Relaxed structures from a DFT study of these cases:
- the reaction Hf(NMe2)4 → HfC8H24N4(H)* (in which the surface's O-H bond parts, with what it took from the surface in brackets; Hf(NMe2)4 = tetrakis(dimethylamido)hafnium) at a full inhibitor layer of ethanol (bound by EtOH + OH* → C2H5O* + H2O; 5.9 per nm²), less one molecule per cell, on amorphous HfO2 with 6.7 OH per nm²
- the reaction O-H* + Hf(NMe2)4 → O-Hf(NMe2)3* + HNMe2 (Hf(NMe2)4 = tetrakis(dimethylamido)hafnium) at a full inhibitor layer of ethanol (bound by EtOH + OH* → C2H5O* + H2O; 5.9 per nm²), less one molecule per cell, on amorphous HfO2 with 6.7 OH per nm²
- tetrakis(dimethylamido)hafnium adsorbed on a full inhibitor layer of ethanol (bound by EtOH + OH* → C2H5O* + H2O; 5.9 per nm²), less one molecule per cell, on amorphous HfO2 with 6.7 OH per nm²
- the reaction [C2H5O]* + Hf(NMe2)4 → NMe2* + [C2H5O]Hf(NMe2)3 (Hf(NMe2)4 = tetrakis(dimethylamido)hafnium) at a full inhibitor layer of ethanol (bound by EtOH + OH* → C2H5O* + H2O; 5.9 per nm²), less one molecule per cell, on amorphous HfO2 with 6.7 OH per nm²
- the reaction [C2H5O]* + Hf(NMe2)4 → NMe2* + [C2H5O]Hf(NMe2)3 (Hf(NMe2)4 = tetrakis(dimethylamido)hafnium) at a full inhibitor layer of ethanol (bound by EtOH + OH* → C2H5O* + H2O; 5.9 per nm²) on amorphous HfO2 with 6.7 OH per nm²
- the reaction O-H* + Hf(NMe2)4 → O-Hf(NMe2)3* + HNMe2 (Hf(NMe2)4 = tetrakis(dimethylamido)hafnium) at a full inhibitor layer of ethanol (bound by EtOH + OH* → C2H5O* + H2O; 5.9 per nm²) on amorphous HfO2 with 6.7 OH per nm²
- tetrakis(dimethylamido)hafnium adsorbed on a full inhibitor layer of ethanol (bound by EtOH + OH* → C2H5O* + H2O; 5.9 per nm²) on amorphous HfO2 with 6.7 OH per nm²
- the reaction Hf(NMe2)4 → HfC8H24N4(H)* (in which the surface's O-H bond parts, with what it took from the surface in brackets; Hf(NMe2)4 = tetrakis(dimethylamido)hafnium) at a full inhibitor layer of ethanol (bound by EtOH + OH* → C2H5O* + H2O; 5.9 per nm²) on amorphous HfO2 with 6.7 OH per nm²

They can include metastable forms and reference structures, such as a clean host or a free molecule. Learned potentials proposed many of the starting structures, and made any amorphous part.

A slab (C22H66Hf29N4O63), relaxed in r2SCAN+rVV10 with the first 49 atoms held:
184
Lattice="11.0452 0 0 -0.3012 10.8186 0 0 0 32.5" pbc="T T F"
H 3.936 6.808 6
O 4.147 7.473 6.655
H 0.503 1.544 7.021
H 2.618 3.776 7.005
O 1.034 0.885 7.479
O 1.971 3.436 7.627
H 6.892 8.544 7.691
O 1.544 9.102 7.87
O 9.528 8.735 8.066
Hf 3.057 7.979 8.209
H 4.377 10.627 8.22
O 2.018 6.307 8.3
O 4.565 9.685 8.312
O 6.901 8.257 8.61
Hf -0.088 9.996 8.559
O 10.165 4.413 8.75
Hf 2.333 1.742 8.914
O 4.261 1.958 8.916
Hf 1.026 4.792 8.981
H 6.879 6.044 8.958
O 9.872 0.572 9.287
O 6.962 5.309 9.578
O 7.571 2.533 9.751
Hf 8.725 8.243 9.782
O 1.72 0.124 9.932
Hf 5.617 9.168 10.042
O 1.548 3.061 10.13
Hf 8.717 4.309 10.109
O 3.958 7.954 10.117
Hf 5.618 2.347 10.356
O 9.403 6.454 10.389
O 10.53 9.066 10.431
O 5.564 0.263 10.567
Hf 8.797 1.012 10.78
O 7.66 9.826 10.836
O 0.983 5.385 10.872
O 5.046 4.194 10.951
O 6.887 7.56 10.973
O 9.74 2.813 11.216
Hf 6.206 5.764 11.69
O 1.466 8.172 11.661
Hf 0.733 10.249 11.7
Hf -0.152 6.857 11.828
Hf 0.517 3.438 11.92
O 7.726 4.499 11.956
O 4.279 2.079 12.061
O 6.846 1.814 12.203
Hf 3.387 7.977 12.179
O 5.192 9.052 12.168
O 9.965 0.188 12.266
O 0.998 1.494 12.359
O 4.171 6.119 12.353
Hf 5.177 0.304 12.645
O 10.275 5.037 12.575
O 2.781 10.194 12.562
Hf 4.04 3.958 12.817
O 9.398 8.109 12.814
Hf 7.371 8.66 12.762
O 2.069 4.015 13.157
O 6.75 6.864 13.464
O 6.727 10.447 13.471
Hf 7.454 3.153 13.585
O 5.788 4.318 13.64
O 0.44 9.912 13.73
O 0.409 6.865 13.886
Hf 10.777 1.07 13.995
O -0.06 3.159 14.204
O 3.013 8.108 14.238
O 8.848 1.762 14.321
O 4.484 0.001 14.549
Hf 10.248 5.153 14.553
O 8.29 4.713 14.836
Hf 10.157 8.608 14.751
Hf 2.249 10.083 14.755
O 6.467 1.841 14.909
O 3.833 2.768 14.876
O 7.884 8.721 14.928
H 5.597 5.077 15.033
Hf 7.886 0.149 15.137
O 1.536 1.222 15.096
Hf 1.863 3.346 15.119
O 3.208 5.191 15.184
Hf 1.935 6.788 15.342
Hf 7.5 6.616 15.409
O 9.597 10.517 15.387
O 9.531 6.83 15.572
O 0.753 5.055 15.801
Hf 4.837 1.435 15.938
O 5.744 5.509 15.935
O 0.981 8.62 15.855
O 3.085 10.79 16.714
O 6.574 0.166 16.76
H 7.863 2.647 16.879
Hf 4.128 4.856 17.051
O 2.447 3.5 17.202
O 2.938 6.685 17.201
H 10.613 3.536 17.263
O 5.149 2.946 17.423
H 7.529 4.291 17.429
O 7.418 6.984 17.36
H 0.24 1.914 17.527
H 2.047 1.205 17.653
C 7.575 3.248 17.741
H 6.443 9.146 17.703
C 2.527 0.243 17.818
H 2.319 8.536 17.79
H 1.429 10.31 17.84
C 0.146 2.917 17.949
H 9.064 8.13 17.853
H 9.754 5.749 18.035
C 6.454 10.213 17.953
H 8.613 10.366 17.987
C 2.794 7.665 18.237
C 6.257 2.826 18.339
C 1.492 3.544 18.278
C 8.375 7.391 18.297
H 8.353 3.161 18.503
H 1.338 4.587 18.572
H 3.787 7.959 18.572
H 5.606 10.406 18.618
C 7.756 10.596 18.629
H 6.289 1.791 18.685
C 9.182 6.226 18.835
H 8.087 0.844 18.854
H 10.619 2.832 18.876
H 5.66 7.057 18.851
C 3.283 0.276 19.131
H 4.067 1.04 19.103
H 1.931 3.014 19.129
N 4.614 5.249 19.052
H 0.931 6.961 19.05
H 7.87 7.887 19.138
H 6.053 3.459 19.198
H 8.518 5.484 19.284
C 1.956 7.148 19.38
H 3.445 10.132 19.357
C 5.289 6.388 19.628
H 9.876 6.568 19.607
H 7.884 10.045 19.561
H 3.864 3.393 19.722
H 0.627 9.522 19.748
H 2.375 6.225 19.775
H 9.931 9.283 19.81
H 2.606 0.53 19.951
C 4.186 4.361 20.113
H 6.17 6.066 20.212
H 1.917 7.879 20.192
H 10.926 0.014 20.315
H 4.643 6.951 20.323
C 10.772 9.74 20.336
H 5.94 8.868 20.629
H 3.353 4.774 20.708
H 5.002 4.168 20.83
H 10.9 4.913 20.991
H 8.468 4.633 21.501
C 6.352 9.122 21.615
O 7.674 8.663 21.687
N -0.171 9.23 21.689
H 6.344 10.218 21.692
H 0.747 6.196 21.828
C -0.058 5.467 21.941
H 1.921 9.477 21.905
N 9.751 6.129 22.291
H 1.258 0.056 22.4
C 8.656 5.19 22.433
C 0.974 9.773 22.384
Hf 9.359 8.114 22.47
H 5.472 7.428 22.613
H 4.465 8.884 22.637
H 0.242 4.744 22.713
H 7.727 5.71 22.695
C 5.492 8.516 22.705
H 8.856 4.452 23.224
H 0.998 9.421 23.418
H 5.888 8.773 23.691
H 8.877 10.451 24
N 9.376 8.457 24.467
C 9.055 9.812 24.873
H 9.837 6.579 25.257
H 9.875 10.269 25.447
H 8.151 9.851 25.499
C 9.607 7.59 25.597
H 10.449 7.943 26.212
H 8.727 7.538 26.257

A slab (C14H43Hf28NO62), relaxed in r2SCAN+rVV10 with the first 49 atoms held:
148
Lattice="11.0452 0 0 -0.3012 10.8186 0 0 0 32.5" pbc="T T F"
H 3.936 6.808 6
O 4.147 7.473 6.655
H 0.503 1.544 7.021
H 2.618 3.776 7.005
O 1.034 0.885 7.479
O 1.971 3.436 7.627
H 6.892 8.544 7.691
O 1.544 9.102 7.869
O 9.528 8.735 8.066
Hf 3.057 7.979 8.209
H 4.377 10.627 8.22
O 2.018 6.307 8.3
O 4.565 9.685 8.312
O 6.901 8.257 8.61
Hf -0.088 9.996 8.559
O 10.165 4.413 8.75
Hf 2.333 1.742 8.914
O 4.261 1.958 8.916
Hf 1.026 4.792 8.981
H 6.879 6.044 8.958
O 9.872 0.572 9.287
O 6.962 5.309 9.578
O 7.571 2.533 9.751
Hf 8.725 8.243 9.782
O 1.72 0.124 9.932
Hf 5.617 9.168 10.042
O 1.548 3.061 10.13
Hf 8.717 4.309 10.109
O 3.958 7.954 10.117
Hf 5.618 2.347 10.356
O 9.403 6.454 10.389
O 10.53 9.066 10.431
O 5.564 0.263 10.567
Hf 8.797 1.012 10.78
O 7.66 9.826 10.836
O 0.983 5.385 10.872
O 5.046 4.194 10.951
O 6.887 7.56 10.973
O 9.74 2.813 11.216
Hf 6.206 5.764 11.69
O 1.466 8.172 11.661
Hf 0.733 10.249 11.7
Hf -0.152 6.857 11.828
Hf 0.517 3.438 11.92
O 7.726 4.499 11.956
O 4.279 2.079 12.061
O 6.846 1.814 12.203
Hf 3.387 7.977 12.179
O 5.192 9.052 12.168
O 9.965 0.187 12.265
O 0.999 1.494 12.356
O 4.172 6.12 12.351
Hf 5.174 0.302 12.646
O 10.272 5.037 12.572
O 2.783 10.194 12.563
Hf 4.041 3.957 12.818
O 9.397 8.11 12.813
Hf 7.369 8.659 12.765
O 2.07 4.02 13.156
O 6.758 6.861 13.467
O 6.723 10.448 13.476
Hf 7.45 3.155 13.587
O 5.787 4.32 13.644
O 0.439 9.913 13.727
O 0.408 6.864 13.88
Hf 10.774 1.07 13.99
O -0.061 3.158 14.195
O 3.019 8.108 14.239
O 8.846 1.763 14.321
Hf 10.246 5.15 14.548
O 4.486 0.005 14.554
Hf 10.156 8.61 14.746
O 8.289 4.711 14.844
Hf 2.248 10.08 14.753
O 6.469 1.849 14.928
O 3.832 2.762 14.866
O 7.884 8.719 14.931
H 5.586 5.097 15.046
Hf 7.884 0.153 15.14
O 1.532 1.222 15.092
Hf 1.862 3.34 15.113
O 3.215 5.197 15.184
Hf 1.929 6.784 15.333
Hf 7.507 6.613 15.418
O 9.595 10.518 15.386
O 9.54 6.83 15.569
O 0.753 5.049 15.789
O 0.985 8.622 15.843
Hf 4.83 1.439 15.943
O 5.738 5.521 15.949
O 3.069 10.789 16.713
O 6.585 0.168 16.773
H 7.804 2.709 16.95
Hf 4.113 4.87 17.06
O 2.437 3.492 17.194
O 2.859 6.646 17.225
H 10.587 3.577 17.267
H 0.214 1.937 17.386
O 5.101 2.943 17.446
O 7.475 6.962 17.37
H 1.929 1.096 17.639
H 7.442 4.33 17.551
H 6.487 9.138 17.69
C 2.485 0.178 17.814
C 7.503 3.279 17.83
H 2.809 8.6 17.812
H 1.455 10.179 17.835
C 0.123 2.902 17.894
H 9.135 8.066 17.901
C 6.484 10.201 17.955
H 8.646 10.364 17.979
H 9.743 5.666 18.156
H 0.528 7.59 18.177
C 1.477 3.491 18.262
C 8.41 7.355 18.331
C 2.682 7.615 18.264
C 6.183 2.812 18.39
H 8.277 3.178 18.594
H 1.337 4.519 18.613
H 5.64 10.373 18.63
C 7.791 10.594 18.623
H 6.231 1.764 18.698
H 8.111 0.843 18.841
H 10.603 2.734 18.813
H 5.734 7.148 18.794
C 9.159 6.177 18.925
C 1.325 7.494 18.916
N 4.656 5.364 19.012
H 3.465 7.473 19.001
C 3.231 0.27 19.129
H 3.942 1.103 19.114
H 1.902 2.909 19.085
H 7.889 7.884 19.141
H 5.939 3.405 19.269
H 3.477 10.169 19.345
H 8.458 5.466 19.364
H 1.223 6.533 19.425
C 5.416 6.457 19.574
H 7.929 10.049 19.558
H 3.7 3.615 19.714
H 9.841 6.518 19.707
H 1.197 8.284 19.661
H 2.529 0.448 19.948
C 4.084 4.57 20.083
H 6.327 6.086 20.071
H 4.85 7.011 20.342
H 3.256 5.09 20.595
H 4.833 4.335 20.856

A molecule (C8H23HfN3O), relaxed in r2SCAN+rVV10:
36
C8H23HfN3O
C -0.618 3.676 0.3
C -1.777 2.698 0.357
O -1.33 1.374 0.34
H -0.027 3.513 -0.604
H 0.036 3.545 1.163
H -0.98 4.707 0.295
H -2.364 2.866 1.268
H -2.45 2.864 -0.494
Hf -0.206 -0.175 0.044
C -1.183 -0.456 -2.747
N -0.843 -1.227 -1.568
C -1.109 -2.636 -1.742
H -0.983 0.61 -2.587
H -0.596 -0.77 -3.623
H -2.247 -0.553 -3.011
H -2.169 -2.825 -1.973
H -0.858 -3.185 -0.833
H -0.52 -3.059 -2.569
C 2.58 0.107 -1.474
N 1.719 0.335 -0.338
C 2.358 1.146 0.681
H 2.066 -0.498 -2.222
H 3.499 -0.424 -1.183
H 2.89 1.05 -1.948
H 3.27 0.668 1.068
H 2.638 2.141 0.305
H 1.687 1.299 1.536
C -1.446 -1.603 2.392
N -0.208 -1.397 1.668
C 0.907 -2.065 2.301
H -1.38 -1.244 3.43
H -2.272 -1.066 1.913
H -1.722 -2.667 2.43
H 1.829 -1.877 1.747
H 1.054 -1.721 3.336
H 0.755 -3.154 2.343

A slab (C20H62Hf29N4O63), relaxed in r2SCAN+rVV10 with the first 49 atoms held:
178
Lattice="11.0452 0 0 -0.3012 10.8186 0 0 0 32.5" pbc="T T F"
H 3.936 6.808 6
O 4.147 7.473 6.655
H 0.503 1.544 7.021
H 2.618 3.776 7.005
O 1.034 0.885 7.479
O 1.971 3.436 7.627
H 6.892 8.544 7.691
O 1.544 9.102 7.869
O 9.528 8.735 8.066
Hf 3.057 7.979 8.209
H 4.377 10.627 8.22
O 2.018 6.307 8.3
O 4.565 9.685 8.312
O 6.901 8.257 8.61
Hf -0.088 9.996 8.559
O 10.165 4.413 8.75
Hf 2.333 1.742 8.914
O 4.261 1.958 8.916
Hf 1.026 4.792 8.981
H 6.879 6.044 8.958
O 9.872 0.572 9.287
O 6.962 5.309 9.578
O 7.571 2.533 9.751
Hf 8.725 8.243 9.782
O 1.72 0.124 9.932
Hf 5.617 9.168 10.042
O 1.548 3.061 10.13
Hf 8.717 4.309 10.109
O 3.958 7.954 10.117
Hf 5.618 2.347 10.356
O 9.403 6.454 10.389
O 10.53 9.066 10.431
O 5.564 0.263 10.567
Hf 8.797 1.012 10.78
O 7.66 9.826 10.836
O 0.983 5.385 10.872
O 5.046 4.194 10.951
O 6.887 7.56 10.973
O 9.74 2.813 11.216
Hf 6.206 5.764 11.69
O 1.466 8.172 11.661
Hf 0.733 10.249 11.7
Hf -0.152 6.857 11.828
Hf 0.517 3.438 11.92
O 7.726 4.499 11.956
O 4.279 2.079 12.061
O 6.846 1.814 12.203
Hf 3.387 7.977 12.179
O 5.192 9.052 12.168
O 9.97 0.181 12.261
O 4.175 6.121 12.349
O 1.001 1.493 12.358
Hf 5.161 0.299 12.632
O 10.281 5.041 12.589
O 2.785 10.189 12.551
Hf 4.038 3.961 12.818
O 9.407 8.106 12.806
Hf 7.379 8.682 12.752
O 2.069 4.004 13.153
O 6.754 6.88 13.463
O 6.713 10.462 13.477
Hf 7.477 3.152 13.587
O 5.801 4.311 13.617
O 0.445 9.914 13.733
O 0.397 6.871 13.905
Hf 10.785 1.071 13.997
O -0.061 3.161 14.208
O 3.017 8.115 14.244
O 8.857 1.748 14.291
O 4.473 0.052 14.531
Hf 10.241 5.152 14.571
O 8.294 4.706 14.834
Hf 10.157 8.608 14.751
Hf 2.251 10.086 14.754
O 3.86 2.799 14.88
O 7.908 8.745 14.875
O 6.531 1.884 15.009
H 5.699 4.993 14.954
Hf 7.885 0.155 15.138
O 1.542 1.237 15.102
Hf 1.871 3.348 15.122
O 3.226 5.219 15.134
Hf 1.929 6.791 15.348
Hf 7.473 6.656 15.388
O 9.603 10.522 15.387
O 9.507 6.84 15.612
O 0.759 5.04 15.806
Hf 4.845 1.452 15.948
O 5.813 5.444 15.864
O 0.994 8.624 15.862
O 6.488 0.04 16.713
O 3.086 10.777 16.681
Hf 4.188 4.871 16.967
H 7.839 3.094 17.112
H 5.969 9.998 17.091
O 2.504 3.516 17.184
O 2.897 6.596 17.223
O 7.095 7.362 17.216
H 8.388 8.967 17.332
O 5.148 2.933 17.437
H 2.054 1.068 17.792
H 2.911 8.555 17.782
C 2.598 0.121 17.856
H 7.317 4.572 17.929
H 1.547 10.142 17.896
C 7.826 8.276 17.982
H 9.947 1.377 18.069
H 0.797 2.829 18.111
C 7.458 3.497 18.054
H 1.003 4.581 18.124
C 1.537 3.632 18.237
C 2.869 7.577 18.261
H 9.463 6.933 18.366
H 9.487 10.473 18.395
C 6.163 2.822 18.452
H 0.731 7.599 18.483
H 8.396 0.728 18.641
H 6.341 1.756 18.642
H 7.136 8.905 18.57
O 4.874 5.414 18.699
C 9.481 0.647 18.753
H 8.205 3.334 18.836
H 3.765 7.455 18.868
C 8.794 7.59 18.928
H 4.218 0.92 19.026
C 3.5 0.097 19.073
C 1.619 7.455 19.102
H 3.762 9.982 19.118
H 5.768 3.26 19.373
H 5.784 7.044 19.536
H 9.397 8.324 19.472
C 2.195 3.536 19.596
H 1.561 6.475 19.581
H 0.877 1.138 19.664
H 2.747 2.601 19.702
H 2.896 4.359 19.739
H 8.249 6.988 19.655
C 5.566 5.992 19.763
H 6.54 5.491 19.871
H 1.617 8.218 19.885
H 2.936 0.198 20.003
N 9.883 0.859 20.127
H 0.134 10.29 20.057
H 10.14 3.957 20.179
H 5.726 10.278 20.233
C 0.235 0.525 20.308
H 1.44 3.585 20.384
H 8.975 5.211 20.62
H 4.935 1.664 20.986
C 9.659 4.452 21.025
H 3.828 6.381 20.996
H 7.251 9.827 20.998
C 4.797 5.881 21.068
C 6.298 10.347 21.169
H 0.55 0.685 21.344
H 4.621 4.835 21.326
N 6.826 0.904 21.569
H 10.435 4.988 21.594
Hf 8.772 1.472 21.719
N 8.961 3.49 21.843
C 5.6 1.611 21.859
H 5.362 6.346 21.879
H 5.747 9.779 21.936
H 5.815 2.637 22.167
H 7.508 4.818 22.637
H 5.032 1.125 22.668
C 8.289 4.115 22.966
N 9.593 0.666 23.407
H 0.087 2.094 23.483
H 7.805 3.362 23.601
H 8.989 4.676 23.605
H 7.877 9.957 23.667
H 0.586 0.461 23.958
C 10.804 1.188 24.002
H 9.536 9.481 24.064
C 8.813 10.312 24.106
H 10.661 1.447 25.062
H 8.622 10.521 25.169

A slab (C20H62Hf29N4O63), relaxed in r2SCAN+rVV10 with the first 49 atoms held:
178
Lattice="11.0452 0 0 -0.3012 10.8186 0 0 0 32.5" pbc="T T F"
H 3.936 6.808 6
O 4.147 7.473 6.655
H 0.503 1.544 7.021
H 2.618 3.776 7.005
O 1.034 0.885 7.479
O 1.971 3.436 7.627
H 6.892 8.544 7.691
O 1.544 9.102 7.869
O 9.528 8.735 8.066
Hf 3.057 7.979 8.209
H 4.377 10.627 8.22
O 2.018 6.307 8.3
O 4.565 9.685 8.312
O 6.901 8.257 8.61
Hf -0.088 9.996 8.559
O 10.165 4.413 8.75
Hf 2.333 1.742 8.914
O 4.261 1.958 8.916
Hf 1.026 4.792 8.981
H 6.879 6.044 8.958
O 9.872 0.572 9.287
O 6.962 5.309 9.578
O 7.571 2.533 9.751
Hf 8.725 8.243 9.782
O 1.72 0.124 9.932
Hf 5.617 9.168 10.042
O 1.548 3.061 10.13
Hf 8.717 4.309 10.109
O 3.958 7.954 10.117
Hf 5.618 2.347 10.356
O 9.403 6.454 10.389
O 10.53 9.066 10.431
O 5.564 0.263 10.567
Hf 8.797 1.012 10.78
O 7.66 9.826 10.836
O 0.983 5.385 10.872
O 5.046 4.194 10.951
O 6.887 7.56 10.973
O 9.74 2.813 11.216
Hf 6.206 5.764 11.69
O 1.466 8.172 11.661
Hf 0.733 10.249 11.7
Hf -0.152 6.857 11.828
Hf 0.517 3.438 11.92
O 7.726 4.499 11.956
O 4.279 2.079 12.061
O 6.846 1.814 12.203
Hf 3.387 7.977 12.179
O 5.192 9.052 12.168
O 9.985 0.179 12.248
O 4.177 6.127 12.347
O 1.013 1.497 12.358
Hf 5.158 0.301 12.628
O 10.284 5.047 12.596
O 2.79 10.182 12.552
Hf 4.037 3.955 12.814
O 9.404 8.107 12.808
Hf 7.374 8.685 12.757
O 2.067 4.031 13.156
O 6.757 6.884 13.467
O 6.701 10.463 13.488
Hf 7.478 3.16 13.582
O 5.806 4.328 13.593
O 0.45 9.918 13.731
O 0.392 6.871 13.929
Hf 10.788 1.07 13.985
O -0.059 3.158 14.195
O 8.858 1.745 14.253
O 3.003 8.118 14.261
O 4.452 0.123 14.518
Hf 10.24 5.151 14.582
Hf 10.146 8.611 14.748
O 3.871 2.838 14.817
O 8.294 4.706 14.838
Hf 2.259 10.091 14.754
H 5.683 4.98 14.941
O 7.902 8.749 14.888
O 6.544 1.921 15.027
Hf 7.883 0.177 15.137
O 1.55 1.242 15.108
Hf 1.871 3.346 15.111
O 3.216 5.271 15.171
Hf 7.457 6.665 15.393
Hf 1.9 6.81 15.39
O 9.597 10.521 15.365
O 9.497 6.845 15.63
O 0.746 5.008 15.832
O 5.797 5.433 15.847
Hf 4.838 1.507 15.945
O 0.98 8.661 15.866
O 6.469 0.078 16.697
O 3.164 10.749 16.685
H 10.642 1.721 16.858
Hf 4.177 4.901 16.972
H 8.894 1.747 17.142
O 2.619 3.419 17.13
H 7.766 3.809 17.143
H 5.908 10.044 17.063
O 6.924 7.349 17.176
O 2.732 6.536 17.319
O 5.198 2.992 17.427
C 9.873 1.999 17.592
H 7.786 9.153 17.645
H 9.888 3.08 17.725
H 0.462 7.947 18.028
H 2.006 9.653 17.969
C 2.674 10.52 17.995
H 1.209 2.318 18.131
C 7.35 3.946 18.142
C 7.399 8.242 18.13
H 9.276 10.207 18.107
H -0.047 10.578 18.051
H 6.976 4.965 18.216
H 2.377 0.558 18.328
C 1.819 3.208 18.296
H 0.249 6.213 18.303
H 9.348 7.383 18.333
H 6.671 1.923 18.39
C 6.255 2.937 18.402
H 1.131 4.058 18.407
C 2.263 6.911 18.617
H 4.407 9.412 18.637
C 10.083 10.726 18.637
O 4.749 5.45 18.749
C 0.766 7.109 18.656
N 10.08 1.315 18.839
H 6.569 8.564 18.777
H 8.143 3.808 18.883
H 2.775 7.826 18.927
H 4.793 0.327 18.992
C 8.503 7.634 18.972
C 3.822 10.281 18.955
H 2.55 6.126 19.319
H 3.343 2.182 19.428
H 5.807 3.107 19.388
H 8.16 6.713 19.447
C 2.655 3.021 19.544
H 10.213 10.209 19.601
H 7.418 0.072 19.668
H 0.449 7.308 19.683
H 4.779 7.289 19.663
H 3.247 3.907 19.767
C 5.157 6.267 19.801
H 6.25 6.336 19.787
H 8.837 8.32 19.753
H 3.461 10.094 19.969
H 9.944 5.351 20.281
H 1.998 2.806 20.392
H 1.156 10.742 20.584
H 0.193 4.216 20.689
C 6.957 10.738 20.739
Hf 9.865 1.655 20.827
H 6.887 9.653 20.917
H 6.278 0.351 20.997
C 10.279 4.622 21.031
H 7.606 4.8 21
N 9.306 3.564 21.223
C 4.715 5.733 21.154
H 5.075 4.712 21.298
H 3.627 5.729 21.251
N 8.324 0.52 21.509
C 1.58 0.329 21.591
H 2.569 0.812 21.629
C 8.044 4.076 21.705
H 7.329 3.261 21.836
N 0.521 1.26 21.908
H 10.474 5.174 21.964
H 5.125 6.356 21.953
H 1.307 10.3 22.295
H 8.156 4.595 22.67
C 8.18 0.25 22.925
H 7.899 9.989 23.139
C 0.732 1.871 23.205
H 1.685 2.421 23.243
H 7.23 0.644 23.319
H -0.067 2.583 23.434
H 8.992 0.712 23.495
H 0.758 1.124 24.013

A slab (C20H62Hf29N4O63), relaxed in r2SCAN+rVV10 with the first 49 atoms held:
178
Lattice="11.0452 0 0 -0.3012 10.8186 0 0 0 32.5" pbc="T T F"
H 3.936 6.808 6
O 4.147 7.473 6.655
H 0.503 1.544 7.021
H 2.618 3.776 7.005
O 1.034 0.885 7.479
O 1.971 3.436 7.627
H 6.892 8.544 7.691
O 1.544 9.102 7.869
O 9.528 8.735 8.066
Hf 3.057 7.979 8.209
H 4.377 10.627 8.22
O 2.018 6.307 8.3
O 4.565 9.685 8.312
O 6.901 8.257 8.61
Hf -0.088 9.996 8.559
O 10.165 4.413 8.75
Hf 2.333 1.742 8.914
O 4.261 1.958 8.916
Hf 1.026 4.792 8.981
H 6.879 6.044 8.958
O 9.872 0.572 9.287
O 6.962 5.309 9.578
O 7.571 2.533 9.751
Hf 8.725 8.243 9.782
O 1.72 0.124 9.932
Hf 5.617 9.168 10.042
O 1.548 3.061 10.13
Hf 8.717 4.309 10.109
O 3.958 7.954 10.117
Hf 5.618 2.347 10.356
O 9.403 6.454 10.389
O 10.53 9.066 10.431
O 5.564 0.263 10.567
Hf 8.797 1.012 10.78
O 7.66 9.826 10.836
O 0.983 5.385 10.872
O 5.046 4.194 10.951
O 6.887 7.56 10.973
O 9.74 2.813 11.216
Hf 6.206 5.764 11.69
O 1.466 8.172 11.661
Hf 0.733 10.249 11.7
Hf -0.152 6.857 11.828
Hf 0.517 3.438 11.92
O 7.726 4.499 11.956
O 4.279 2.079 12.061
O 6.846 1.814 12.203
Hf 3.387 7.977 12.179
O 5.192 9.052 12.168
O 9.97 0.181 12.261
O 1 1.493 12.357
O 4.176 6.12 12.351
Hf 5.16 0.298 12.633
O 10.282 5.04 12.588
O 2.785 10.189 12.551
Hf 4.037 3.961 12.817
O 9.406 8.106 12.804
Hf 7.38 8.682 12.751
O 2.069 4.005 13.156
O 6.751 6.881 13.462
O 6.713 10.461 13.477
Hf 7.476 3.15 13.588
O 5.799 4.308 13.62
O 0.445 9.914 13.732
O 0.398 6.871 13.903
Hf 10.784 1.071 13.996
O -0.062 3.16 14.209
O 3.017 8.114 14.243
O 8.856 1.747 14.291
O 4.474 0.049 14.533
Hf 10.242 5.151 14.57
Hf 10.155 8.609 14.749
O 8.295 4.704 14.834
Hf 2.25 10.087 14.754
O 3.858 2.796 14.88
O 7.908 8.745 14.873
O 6.529 1.88 15.009
H 5.697 4.992 14.951
Hf 7.885 0.152 15.138
O 1.538 1.237 15.104
Hf 1.871 3.347 15.124
O 3.227 5.218 15.137
Hf 1.93 6.792 15.347
Hf 7.474 6.653 15.384
O 9.603 10.522 15.389
O 9.507 6.84 15.607
O 0.76 5.04 15.806
Hf 4.844 1.451 15.949
O 5.812 5.444 15.862
O 0.994 8.625 15.86
O 6.489 0.035 16.716
O 3.079 10.781 16.681
Hf 4.19 4.874 16.969
H 7.839 3.09 17.113
H 5.976 9.993 17.095
O 2.503 3.519 17.189
O 2.905 6.603 17.221
O 7.101 7.358 17.213
H 8.397 8.96 17.341
O 5.148 2.934 17.435
H 2.033 1.062 17.787
H 2.952 8.566 17.765
C 2.588 0.122 17.856
H 7.314 4.568 17.924
H 1.547 10.134 17.897
C 7.849 8.253 17.986
H 9.939 1.372 18.098
H 0.8 2.828 18.119
C 7.456 3.494 18.054
H 0.994 4.582 18.118
C 1.534 3.637 18.239
H 9.518 6.931 18.296
C 2.892 7.592 18.251
H 9.498 10.462 18.404
C 6.162 2.817 18.451
H 0.755 7.658 18.477
H 6.339 1.751 18.635
H 7.171 8.867 18.602
H 8.398 0.7 18.667
O 4.876 5.416 18.701
C 9.484 0.628 18.774
H 8.205 3.335 18.835
H 3.787 7.461 18.859
C 8.837 7.542 18.893
H 4.196 0.947 19.023
C 3.49 0.113 19.072
C 1.641 7.497 19.094
H 3.766 10.007 19.117
H 5.767 3.251 19.373
H 5.804 7.041 19.527
H 9.425 8.26 19.473
C 2.187 3.559 19.601
H 1.565 6.518 19.574
H 8.307 6.89 19.587
H 0.874 1.165 19.703
H 2.747 2.631 19.718
H 2.879 4.39 19.741
C 5.576 5.993 19.762
H 6.544 5.483 19.872
H 1.656 8.261 19.877
H 2.926 0.207 20.002
N 9.886 0.826 20.15
H 0.17 10.298 20.052
H 10.062 3.974 20.247
H 5.724 10.204 20.205
C 0.244 0.522 20.329
H 1.427 3.607 20.386
H 8.905 5.201 20.782
H 4.917 1.586 20.996
H 3.844 6.407 20.998
H 7.25 9.758 20.971
C 9.6 4.423 21.129
C 4.809 5.9 21.069
C 6.295 10.273 21.142
H 4.626 4.856 21.337
H 0.553 0.663 21.37
N 6.819 0.829 21.544
Hf 8.757 1.404 21.74
H 10.388 4.932 21.706
C 5.596 1.532 21.858
N 8.924 3.418 21.913
H 5.382 6.365 21.876
H 5.746 9.702 21.907
H 5.815 2.557 22.166
H 5.045 1.043 22.675
H 7.489 4.696 22.816
C 8.279 3.978 23.085
N 9.551 0.582 23.434
H -0.028 2.075 23.607
H 7.907 9.792 23.589
H 7.812 3.189 23.689
H 8.995 4.5 23.738
H 0.512 0.461 24.106
C 10.699 1.153 24.102
H 9.556 9.422 24.124
C 8.781 10.205 24.099
H 8.491 10.405 25.143
H 10.481 1.4 25.153
